Relaxed point defects in BiNbK2O6 (P23)

Each is one defect in a periodic cell, named by the atoms that it adds and removes. Nearby atoms may have rearranged, and its site needn't be the most stable one. Unless it was free, the lattice is the bulk crystal's, which may come from another functional.

Bi in place of one Nb atom (Bi7K12Nb5O36, charge -2), loosely relaxed in r2SCAN:
60
Lattice="9.8799 0 0 0 9.8799 0 0 0 9.8799" pbc="T T T"
O 3.542 0.004 0.002
O 6.419 0.003 0
Bi 1.579 4.94 -0.001
Bi 8.289 4.942 0.002
O 0.001 6.387 0.011
Nb 4.952 6.497 0.045
O 2.917 3.361 0.083
O 6.98 6.555 0.06
O 4.962 4.938 1.307
O 4.972 2.162 1.492
O 4.922 7.733 1.544
K 8.394 8.394 1.489
Bi 4.958 0.017 1.589
K 1.492 1.594 1.552
O 8.289 4.933 2.105
O 1.503 4.953 2.122
K 2.283 7.561 2.305
K 7.396 2.431 2.466
O 3.289 0.097 2.736
O 6.582 9.764 2.882
O 9.826 2.948 3.292
K 3.486 3.482 3.334
O 9.714 6.937 3.3
Nb 9.832 4.942 3.388
K 6.536 6.585 3.425
O 0.196 9.873 3.507
Bi 3.248 0.001 4.941
Nb 6.455 0.004 4.943
O 5.127 1.403 4.851
O 7.851 1.493 4.929
Bi 0.046 1.622 4.932
O 2.08 1.93 4.935
O 1.223 4.94 4.939
O 8.508 4.938 4.939
O 2.076 7.955 4.949
Bi 0.041 8.262 4.941
O 7.846 8.386 4.94
O 5.13 8.48 5.029
O 0.2 0.012 6.365
K 6.541 3.297 6.449
Nb 9.829 4.941 6.492
K 3.489 6.393 6.537
O 9.712 2.942 6.573
O 9.812 6.931 6.583
O 6.585 0.116 6.997
O 3.289 9.791 7.145
K 7.369 7.428 7.39
K 2.281 2.324 7.574
O 1.504 4.931 7.755
O 8.295 4.943 7.778
O 4.924 2.151 8.332
K 1.491 8.281 8.315
Bi 4.957 9.866 8.294
K 8.398 1.487 8.389
O 4.964 7.722 8.386
O 4.958 4.945 8.57
O 6.981 3.329 9.813
Nb 4.955 3.386 9.833
O 2.915 6.521 9.797
O 0.001 3.496 9.869

Bi in place of one Nb atom (Bi13K24Nb11O72, charge -1, atomic moments summing to 0.9 μB), relaxed in r2SCAN:
120
Lattice="9.8799 9.8799 0 9.8799 0 -9.8799 0 9.8799 -9.8799" pbc="T T T"
O 14.859 14.811 -18.455
K 18.256 18.264 -18.252
K 11.379 11.468 -18.24
O 9.76 6.946 -16.422
O 9.878 12.818 -16.43
K 13.367 13.324 -16.399
K 16.406 16.355 -16.359
O 9.947 9.879 -16.249
O 14.934 11.251 -14.868
O 11.986 8.128 -14.818
Bi 9.892 8.28 -14.817
O 7.769 8.366 -14.816
Nb 6.5 9.881 -14.819
Bi 13.226 9.881 -14.82
O 7.768 11.401 -14.821
Bi 9.891 11.485 -14.823
O 11.985 11.636 -14.823
O 11.185 14.811 -14.821
O 18.454 14.789 -14.82
O 14.844 18.455 -14.814
O 9.957 9.887 -13.392
Nb 9.88 4.937 -13.272
K 16.349 13.24 -13.292
Nb 9.884 14.824 -13.275
K 13.288 16.336 -13.269
O 9.874 6.943 -13.215
O 9.761 12.816 -13.215
O 3.371 9.824 -12.805
O 6.556 9.94 -12.794
O 16.448 9.98 -12.778
O 13.177 9.792 -12.673
K 7.461 7.462 -12.283
K 12.202 12.232 -12.193
O 8.355 4.908 -12.001
O 11.412 4.947 -12.003
O 11.408 14.807 -12.005
O 8.362 14.86 -12.001
Bi 4.961 9.877 -11.466
Bi 14.846 9.877 -11.453
O 4.945 7.748 -11.409
O 14.873 7.745 -11.377
K 11.38 8.294 -11.403
K 8.376 11.377 -11.39
K 18.268 11.425 -11.408
O 4.965 12.01 -11.42
O 14.81 12.012 -11.392
K 11.433 18.248 -11.412
O 14.83 14.814 -11.186
O 6.997 13.223 -9.962
O 12.804 16.407 -9.964
O 6.977 3.346 -9.929
O 9.895 3.499 -9.879
Bi 8.309 4.94 -9.879
Bi 11.477 4.942 -9.879
O 9.893 6.383 -9.881
Nb 4.951 6.488 -9.875
O 12.822 6.523 -9.935
Nb 14.85 6.489 -9.862
O 3.518 9.9 -9.909
O 6.412 9.862 -9.888
O 13.399 9.868 -9.852
O 16.293 9.887 -9.869
Nb 4.971 13.27 -9.897
Nb 14.832 13.271 -9.883
O 9.9 13.373 -9.894
Bi 8.319 14.819 -9.882
Bi 11.476 14.82 -9.88
O 9.899 16.266 -9.867
O 12.822 3.359 -9.827
O 6.976 6.531 -9.833
O 12.806 13.234 -9.793
O 6.996 16.414 -9.798
O 4.953 4.946 -8.573
O 4.927 7.747 -8.365
K 8.387 8.339 -8.356
O 4.994 12.015 -8.384
O 14.828 12.011 -8.351
O 14.844 7.747 -8.338
Bi 4.964 9.883 -8.306
Bi 14.841 9.882 -8.293
K 11.433 11.391 -8.348
O 11.416 4.937 -7.755
O 8.356 4.97 -7.76
O 8.366 14.78 -7.762
O 11.408 14.835 -7.754
K 2.319 7.531 -7.567
K 7.464 2.416 -7.476
K 12.273 7.509 -7.511
K 7.526 12.241 -7.5
O 3.294 9.969 -7.087
O 6.565 9.781 -6.98
O 16.436 9.821 -6.963
O 13.251 9.936 -6.955
K 3.406 3.422 -6.489
Nb 9.883 4.945 -6.487
K 6.472 6.522 -6.467
O 9.852 6.968 -6.539
O 9.979 12.793 -6.536
Nb 9.885 14.817 -6.487
O 9.925 9.875 -6.39
O 4.961 1.306 -4.944
O 1.303 4.949 -4.937
O 8.573 4.974 -4.941
Bi 9.911 8.297 -4.938
O 12.043 8.341 -4.944
O 7.799 8.358 -4.932
O 5.055 8.511 -4.889
Nb 6.516 9.881 -4.939
Nb 13.286 9.879 -4.939
O 7.797 11.407 -4.945
O 12.039 11.412 -4.941
Bi 9.909 11.459 -4.943
O 9.934 9.882 -3.491
K 6.521 3.407 -3.399
K 3.489 6.436 -3.364
O 9.976 6.968 -3.338
O 9.856 12.794 -3.349
K 2.397 2.377 -2.375
K 7.526 7.521 -2.377
O 4.978 4.948 -1.306
